Relaxed point defects in AcOF (R-3m)

Each is one defect in a periodic cell, named by the atoms that it adds and removes. Nearby atoms may have rearranged, and its site needn't be the most stable one. Unless it was free, the lattice is the bulk crystal's, which may come from another functional.

One interstitial F atom (Ac6F7O6, net moment 1 μB), relaxed in r2SCAN+rVV10 with the lattice free:
19
Lattice="0.0493 7.3024 -0.0406 -6.2651 3.6086 -0.0795 0.0496 -2.4733 6.9595" pbc="T T T"
F -2.237 6.156 0.611
F -4.245 2.397 0.724
F -0.037 2.518 0.733
Ac -4.207 4.89 1.837
Ac -0.188 4.986 1.757
Ac -2.136 1.198 1.919
O -2.161 3.561 2.429
O -6.236 3.711 2.401
O -4.415 7.425 2.574
F -2.103 6.097 3.401
O -6.056 8.377 4.149
O -2.093 1.33 4.415
O -4.283 4.788 4.363
Ac -2.118 3.694 4.924
Ac -0.047 0.001 5.006
Ac -4.017 7.207 5.045
F -4.218 2.373 6.111
F -0.009 2.495 6.119
F -1.968 6.037 6.192
